Relaxed structures: Pn-3m Cu2O(110) on P63/mmc BN(0001)

2 cells of Cu2O(110) on 10 of BN(0001), with [001] along [1-100]; the film is strained by +4.3% and +2.2% in the plane and −5.7% along its normal. The learned potential PET-MAD placed the film on the substrate, for up to three pairs of terminations. DFT then relaxed up to 6 Å on each side of the interface, with the rest of the substrate held and the rest of the film rigid, and the same atoms of each slab alone.

The interface (60 B, 64 Cu, 60 N and 32 O atoms), relaxed in r2SCAN+rVV10:
216
Lattice="0 4.3341 0 -12.5114 0 0 0 0 53.76" pbc="T T F"
N -11.244 0.723 6.852
N -8.742 0.723 6.852
N -6.239 0.723 6.852
N -3.737 0.723 6.852
N -1.235 0.723 6.852
B -12.495 1.445 6.853
B -9.992 1.445 6.853
B -7.49 1.445 6.853
B -4.988 1.445 6.853
B -2.486 1.445 6.853
N -12.495 2.89 6.852
N -9.993 2.89 6.852
N -7.49 2.89 6.852
N -4.988 2.89 6.852
N -2.486 2.89 6.852
B -11.244 3.612 6.853
B -8.741 3.612 6.853
B -6.239 3.612 6.853
B -3.737 3.612 6.853
B -1.234 3.612 6.853
B -11.27 0.713 10.176
B -8.768 0.713 10.176
B -6.265 0.713 10.176
B -3.763 0.713 10.176
B -1.261 0.713 10.176
N -10.019 1.436 10.176
N -7.517 1.436 10.176
N -5.014 1.436 10.176
N -2.512 1.436 10.176
N -0.01 1.436 10.176
B -10.019 2.88 10.176
B -7.516 2.88 10.176
B -5.014 2.88 10.176
B -2.512 2.88 10.176
B -0.01 2.88 10.176
N -11.27 3.603 10.176
N -8.768 3.603 10.176
N -6.266 3.603 10.176
N -3.763 3.603 10.176
N -1.261 3.603 10.176
N -11.26 0.722 13.544
N -8.758 0.722 13.544
N -6.256 0.722 13.544
N -3.753 0.722 13.544
N -1.251 0.722 13.544
B -10.009 1.445 13.544
B -7.507 1.445 13.544
B -5.005 1.445 13.544
B -2.502 1.445 13.544
B 0 1.445 13.544
N -10.009 2.889 13.544
N -7.507 2.889 13.544
N -5.005 2.889 13.544
N -2.502 2.889 13.544
N 0 2.889 13.544
B -11.26 3.612 13.544
B -8.758 3.612 13.544
B -6.256 3.612 13.544
B -3.753 3.612 13.544
B -1.251 3.612 13.544
B -11.26 0.722 16.78
B -8.758 0.722 16.78
B -6.256 0.722 16.78
B -3.753 0.722 16.78
B -1.251 0.722 16.78
N -10.009 1.445 16.78
N -7.507 1.445 16.78
N -5.005 1.445 16.78
N -2.502 1.445 16.78
N 0 1.445 16.78
B -10.009 2.889 16.78
B -7.507 2.889 16.78
B -5.005 2.889 16.78
B -2.502 2.889 16.78
B 0 2.889 16.78
N -11.26 3.612 16.78
N -8.758 3.612 16.78
N -6.256 3.612 16.78
N -3.753 3.612 16.78
N -1.251 3.612 16.78
N -11.249 0.744 20.13
N -8.746 0.744 20.13
N -6.244 0.745 20.107
N -3.742 0.745 20.087
N -1.24 0.745 20.106
B -12.501 1.466 20.116
B -9.998 1.466 20.131
B -7.495 1.466 20.116
B -4.992 1.468 20.096
B -2.491 1.467 20.095
N -12.5 2.911 20.12
N -9.998 2.911 20.131
N -7.495 2.911 20.121
N -4.993 2.912 20.093
N -2.491 2.912 20.092
B -11.249 3.633 20.128
B -8.746 3.634 20.128
B -6.244 3.634 20.108
B -3.742 3.634 20.09
B -1.24 3.634 20.107
N -4.987 1.486 23.347
N -2.489 1.486 23.344
B -6.218 0.753 23.435
B -3.737 0.762 23.377
B -1.258 0.753 23.433
N -9.993 1.485 23.429
B -4.981 2.927 23.366
B -2.494 2.928 23.364
N -6.235 3.65 23.376
N -11.242 3.65 23.448
N -3.737 3.652 23.357
N -1.24 3.65 23.375
B -11.23 0.754 23.492
B -8.756 0.755 23.495
N -12.5 1.482 23.549
B -12.5 2.944 23.472
B -9.993 2.926 23.451
B -7.487 2.944 23.475
N -8.745 3.651 23.451
N -7.487 1.482 23.553
Cu -7.149 1.738 25.599
Cu -0.308 1.734 25.597
O -3.713 0.98 26.32
O -9.965 0.876 26.46
Cu -5.274 0.063 26.584
Cu -2.152 0.063 26.583
O -6.814 3.35 26.589
O -0.609 3.355 26.587
Cu -11.511 4.271 26.677
Cu -8.424 4.262 26.682
Cu -3.709 2.057 27.789
Cu -9.963 2.028 27.873
Cu -6.766 2.173 28.029
Cu -0.643 2.179 28.029
O -6.817 0.865 29.343
O -0.592 0.868 29.34
O -9.961 3.218 29.294
O -3.704 3.182 29.265
Cu -5.259 4.187 29.335
Cu -2.15 4.19 29.335
Cu -11.533 4.205 29.371
Cu -8.388 4.204 29.373
Cu -9.96 2.067 30.723
Cu -6.832 2.067 30.721
Cu -3.704 2.067 30.723
Cu -0.576 2.067 30.721
O -9.962 0.892 32.136
O -3.706 0.892 32.136
O -6.835 3.241 32.136
O -0.58 3.241 32.136
Cu -11.528 4.236 32.135
Cu -8.401 4.23 32.136
Cu -5.273 4.236 32.135
Cu -2.145 4.23 32.136
Cu -9.96 2.067 33.548
Cu -6.832 2.067 33.55
Cu -3.704 2.067 33.548
Cu -0.576 2.067 33.55
O -6.834 0.892 34.963
O -0.579 0.892 34.963
O -9.963 3.241 34.962
O -3.707 3.241 34.962
Cu -11.529 4.23 34.963
Cu -8.4 4.236 34.962
Cu -5.273 4.23 34.963
Cu -2.145 4.236 34.962
Cu -9.96 2.067 36.376
Cu -6.832 2.067 36.375
Cu -3.704 2.067 36.376
Cu -0.576 2.067 36.375
O -9.962 0.892 37.79
O -3.706 0.892 37.79
O -6.835 3.241 37.789
O -0.58 3.241 37.789
Cu -11.528 4.236 37.788
Cu -8.401 4.23 37.789
Cu -5.273 4.236 37.788
Cu -2.145 4.23 37.789
Cu -9.96 2.067 39.201
Cu -6.832 2.067 39.203
Cu -3.704 2.067 39.201
Cu -0.576 2.067 39.203
O -6.834 0.892 40.616
O -0.579 0.892 40.616
O -9.963 3.241 40.616
O -3.707 3.241 40.616
Cu -11.529 4.23 40.616
Cu -8.4 4.236 40.615
Cu -5.273 4.23 40.616
Cu -2.145 4.236 40.615
Cu -9.96 2.067 42.03
Cu -6.832 2.067 42.028
Cu -3.704 2.067 42.03
Cu -0.576 2.067 42.028
O -9.963 0.854 43.39
O -3.707 0.854 43.39
Cu -11.514 4.161 43.428
Cu -8.411 4.164 43.43
Cu -5.259 4.161 43.428
Cu -2.155 4.164 43.43
O -6.835 3.171 43.487
O -0.58 3.171 43.487
Cu -9.959 2.224 44.657
Cu -3.704 2.224 44.657
Cu -6.838 1.945 44.891
Cu -0.583 1.945 44.891
O -6.846 0.72 46.238
O -0.59 0.72 46.238
Cu -11.599 4.044 46.168
Cu -8.35 4.047 46.171
Cu -5.343 4.044 46.168
Cu -2.094 4.047 46.171
O -9.973 3.149 46.314
O -3.717 3.149 46.314
Cu -9.979 1.326 46.886
Cu -3.724 1.326 46.886

The strained slab of Pn-3m Cu2O(110) alone (64 Cu and 32 O atoms), relaxed in r2SCAN+rVV10:
96
Lattice="0 4.3341 0 -12.5114 0 0 0 0 34.56" pbc="T T F"
Cu -6.839 1.33 6.787
Cu -0.583 1.33 6.787
O -6.834 3.156 7.304
O -0.578 3.156 7.304
O -9.961 0.7 7.422
O -3.706 0.7 7.422
Cu -11.471 4.04 7.485
Cu -8.454 4.037 7.485
Cu -5.215 4.04 7.485
Cu -2.198 4.037 7.485
Cu -9.959 1.897 8.801
Cu -3.703 1.897 8.801
Cu -6.827 2.258 8.998
Cu -0.571 2.258 8.998
O -6.828 0.863 10.248
O -0.572 0.863 10.248
O -9.955 3.163 10.169
O -3.7 3.163 10.169
Cu -11.528 4.165 10.232
Cu -8.383 4.166 10.232
Cu -5.273 4.165 10.232
Cu -2.127 4.166 10.232
Cu -9.954 2.058 11.631
Cu -6.826 2.059 11.629
Cu -3.698 2.058 11.631
Cu -0.57 2.059 11.629
O -9.956 0.883 13.044
O -3.7 0.883 13.044
O -6.829 3.232 13.043
O -0.573 3.232 13.043
Cu -11.522 4.227 13.043
Cu -8.395 4.221 13.043
Cu -5.266 4.227 13.043
Cu -2.139 4.221 13.043
Cu -9.954 2.059 14.456
Cu -6.826 2.058 14.457
Cu -3.698 2.059 14.456
Cu -0.57 2.058 14.457
O -6.828 0.883 15.87
O -0.572 0.883 15.87
O -9.957 3.232 15.87
O -3.701 3.232 15.87
Cu -11.523 4.221 15.87
Cu -8.394 4.227 15.869
Cu -5.267 4.221 15.87
Cu -2.139 4.227 15.869
Cu -9.954 2.058 17.284
Cu -6.826 2.059 17.282
Cu -3.698 2.058 17.284
Cu -0.57 2.059 17.282
O -9.956 0.883 18.697
O -3.7 0.883 18.697
O -6.829 3.232 18.697
O -0.573 3.232 18.697
Cu -11.522 4.227 18.696
Cu -8.395 4.221 18.697
Cu -5.266 4.227 18.696
Cu -2.139 4.221 18.697
Cu -9.954 2.059 20.109
Cu -6.826 2.058 20.111
Cu -3.698 2.059 20.109
Cu -0.57 2.058 20.111
O -6.828 0.883 21.524
O -0.572 0.883 21.524
O -9.957 3.232 21.523
O -3.701 3.232 21.523
Cu -11.523 4.221 21.523
Cu -8.394 4.227 21.523
Cu -5.267 4.221 21.523
Cu -2.139 4.227 21.523
Cu -9.954 2.058 22.937
Cu -6.826 2.059 22.936
Cu -3.698 2.058 22.937
Cu -0.57 2.059 22.936
O -9.957 0.845 24.298
O -3.701 0.845 24.298
Cu -11.508 4.152 24.336
Cu -8.405 4.155 24.337
Cu -5.253 4.152 24.336
Cu -2.149 4.155 24.337
O -6.829 3.163 24.394
O -0.573 3.163 24.394
Cu -9.953 2.215 25.565
Cu -3.697 2.215 25.565
Cu -6.832 1.936 25.798
Cu -0.576 1.936 25.798
O -6.839 0.711 27.146
O -0.584 0.711 27.146
Cu -11.593 4.035 27.076
Cu -8.344 4.038 27.078
Cu -5.337 4.035 27.076
Cu -2.088 4.038 27.078
O -9.967 3.14 27.221
O -3.711 3.14 27.221
Cu -9.973 1.317 27.794
Cu -3.718 1.317 27.794
